Relaxed structures: C2/c LiTa3O8(010) on Pnma Ca2Si(100)

1 cell of LiTa3O8(010) on 1 of Ca2Si(100), with [001] along [010]; the film is strained by −3.6% and −4.9% in the plane and +3.9% along its normal. The learned potential PET-MAD placed the film on the substrate, for up to three pairs of terminations. DFT then relaxed up to 6 Å on each side of the interface, with the rest of the substrate held and the rest of the film rigid, and the same atoms of each slab alone.

The interface (24 Ca, 8 Li, 64 O, 12 Si and 24 Ta atoms), relaxed in r2SCAN+rVV10:
132
Lattice="4.809 0 0 0 8.9982 0 0 0 60.48" pbc="T T F"
Ca 1.2 7.293 7.162
Ca 1.195 3.648 7.634
Si 3.605 5.552 8.278
Si 1.201 0.95 8.692
Ca 3.607 8.471 9.331
Ca 3.609 2.896 10.217
Ca 1.206 6.114 10.578
Ca 1.202 0.677 11.657
Si 3.607 8.062 12.316
Si 1.202 3.563 12.363
Ca 3.607 5.175 13.065
Ca 3.607 1.607 14.092
Ca 1.202 7.391 14.383
Ca 1.202 3.823 15.409
Si 3.607 5.436 16.111
Si 1.202 0.936 16.158
Ca 3.607 8.322 16.86
Ca 3.607 2.892 17.887
Ca 1.202 6.106 18.178
Ca 1.202 0.676 19.204
Si 3.607 8.062 19.906
Si 1.202 3.563 19.953
Ca 3.607 5.175 20.655
Ca 3.607 1.607 21.682
Ca 1.202 7.391 21.973
Ca 1.202 3.823 22.999
Si 1.204 1.016 23.725
Si 3.607 5.436 23.701
Ca 3.608 8.324 24.308
Ca 3.603 2.902 25.52
Ca 1.198 6.115 25.955
Ca 1.212 0.485 26.711
Si 3.607 7.951 27.132
Si 1.233 3.383 28.256
Ca 3.636 5.532 28.851
Ca 3.622 1.41 28.986
O 2.803 6.809 30.646
O 4.471 0.117 30.706
O 2.803 2.284 30.946
O 4.483 4.658 30.878
Ta 1.228 3.458 31.011
Li 1.237 7.966 31.188
Ta 3.571 5.941 32.029
Ta 3.706 0.986 32.093
O 0.417 2.304 32.282
O 2.053 4.636 32.255
O 2.05 0.159 32.524
O 0.41 6.775 32.494
O 4.489 0.181 33.732
O 2.794 6.751 33.686
O 2.838 2.283 33.809
O 4.449 4.651 33.791
Ta 1.17 5.891 34.124
Ta 1.302 1.058 34.156
Ta 3.642 3.48 35.098
Li 3.637 7.955 35.073
O 0.424 2.376 35.216
O 2.052 4.577 35.198
O 2.026 0.006 35.488
O 0.46 6.935 35.474
O 2.871 2.434 36.683
O 4.411 4.504 36.685
O 4.458 0.075 36.927
O 2.823 6.865 36.929
Li 1.236 3.471 37.13
Ta 1.236 7.97 37.051
Ta 3.602 1.381 38.027
Ta 3.681 5.56 38.028
O 2.039 0.163 38.358
O 0.437 6.779 38.356
O 0.411 2.249 38.475
O 2.063 4.694 38.474
O 2.816 2.248 39.662
O 4.468 4.696 39.664
O 4.444 0.162 39.778
O 2.84 6.782 39.776
Ta 1.199 1.384 40.109
Ta 1.278 5.561 40.111
Li 3.641 3.472 41.002
Ta 3.641 7.972 41.084
O 2.052 0.073 41.207
O 0.419 6.868 41.207
O 0.465 2.434 41.453
O 2.01 4.505 41.451
O 4.411 0.005 42.659
O 2.871 6.934 42.657
O 2.823 2.366 42.903
O 4.458 4.574 42.9
Ta 1.236 3.471 43.025
Li 1.236 7.97 43.104
Ta 3.681 1.061 44.002
Ta 3.602 5.88 44
O 0.437 2.28 44.33
O 2.039 4.662 44.332
O 2.063 0.195 44.447
O 0.411 6.748 44.448
O 4.468 0.196 45.638
O 2.816 6.747 45.635
O 2.84 2.283 45.75
O 4.444 4.661 45.751
Ta 1.278 1.062 46.084
Ta 1.199 5.883 46.083
Li 3.641 7.971 46.976
Ta 3.641 3.473 47.057
O 0.419 2.369 47.18
O 2.052 4.572 47.181
O 2.01 0.006 47.425
O 0.465 6.933 47.427
O 2.865 2.46 48.636
O 4.418 4.483 48.635
O 4.497 0.116 48.829
O 2.784 6.827 48.829
Ta 1.235 7.971 49.025
Li 1.236 3.468 49.088
Ta 3.667 1.431 49.946
Ta 3.613 5.512 49.943
O 2.166 0.127 50.293
O 0.306 6.817 50.294
O 0.483 2.255 50.441
O 1.987 4.689 50.436
O 4.609 0.156 51.594
O 2.903 2.267 51.604
O 4.377 4.678 51.603
O 2.672 6.789 51.592
Ta 1.287 1.442 52.121
Ta 1.185 5.501 52.116
Ta 3.641 7.97 52.598
Li 3.638 3.471 52.954
O 2.297 0.075 53.288
O 0.402 2.347 53.336
O 2.069 4.596 53.332
O 0.177 6.869 53.286

The strained slab of C2/c LiTa3O8(010) alone (8 Li, 64 O and 24 Ta atoms), relaxed in r2SCAN+rVV10:
96
Lattice="4.809 0 0 0 8.9982 0 0 0 35.84" pbc="T T F"
O 4.473 0.105 6.636
O 2.812 6.843 6.635
O 2.591 2.379 6.677
O 4.695 4.571 6.677
Li 1.238 7.974 7.007
Ta 1.238 3.474 7.361
Ta 3.593 1.017 7.849
Ta 3.692 5.932 7.848
O 1.983 0.183 8.357
O 0.281 2.3 8.385
O 2.195 4.649 8.384
O 0.493 6.766 8.357
O 4.403 0.194 9.532
O 2.882 6.755 9.531
O 2.721 2.324 9.675
O 4.564 4.625 9.674
Ta 1.216 1.018 10.025
Ta 1.261 5.931 10.025
Li 3.642 7.973 10.897
Ta 3.643 3.475 10.961
O 0.383 2.332 11.136
O 2.093 4.618 11.136
O 0.46 6.955 11.341
O 2.016 8.992 11.34
O 2.872 2.438 12.549
O 4.413 4.508 12.551
O 4.46 0.079 12.792
O 2.825 6.869 12.795
Ta 1.237 7.974 12.917
Li 1.238 3.475 12.996
Ta 3.604 1.385 13.892
Ta 3.683 5.564 13.894
O 2.04 0.167 14.224
O 0.438 6.783 14.222
O 0.412 2.252 14.34
O 2.065 4.698 14.34
O 2.818 2.252 15.527
O 4.47 4.699 15.53
O 4.445 0.166 15.643
O 2.841 6.786 15.642
Ta 1.2 1.388 15.975
Ta 1.279 5.565 15.976
Li 3.643 3.476 16.868
Ta 3.642 7.976 16.949
O 2.053 0.077 17.073
O 0.421 6.872 17.072
O 0.466 2.438 17.319
O 2.011 4.509 17.317
O 4.413 0.009 18.524
O 2.872 6.937 18.522
O 2.825 2.37 18.768
O 4.46 4.578 18.766
Ta 1.237 3.475 18.89
Li 1.238 7.974 18.969
Ta 3.683 1.065 19.867
Ta 3.604 5.884 19.866
O 0.438 2.284 20.196
O 2.04 4.666 20.197
O 2.065 0.199 20.313
O 0.412 6.752 20.314
O 4.47 0.2 21.503
O 2.818 6.751 21.501
O 2.841 2.287 21.616
O 4.445 4.665 21.617
Ta 1.279 1.066 21.95
Ta 1.2 5.887 21.948
Li 3.643 7.975 22.841
Ta 3.642 3.477 22.923
O 0.421 2.373 23.046
O 2.053 4.576 23.046
O 2.011 0.01 23.29
O 0.466 6.937 23.292
O 2.866 2.464 24.501
O 4.419 4.487 24.5
O 4.499 0.12 24.695
O 2.785 6.831 24.695
Ta 1.236 7.975 24.891
Li 1.238 3.472 24.954
Ta 3.669 1.435 25.812
Ta 3.614 5.516 25.809
O 2.167 0.131 26.159
O 0.308 6.82 26.159
O 0.484 2.259 26.306
O 1.988 4.693 26.302
O 4.61 0.16 27.46
O 2.904 2.271 27.47
O 4.378 4.681 27.469
O 2.674 6.793 27.457
Ta 1.288 1.446 27.987
Ta 1.186 5.505 27.982
Ta 3.642 7.974 28.464
Li 3.639 3.475 28.82
O 2.298 0.079 29.153
O 0.404 2.351 29.202
O 2.07 4.6 29.198
O 0.179 6.872 29.152
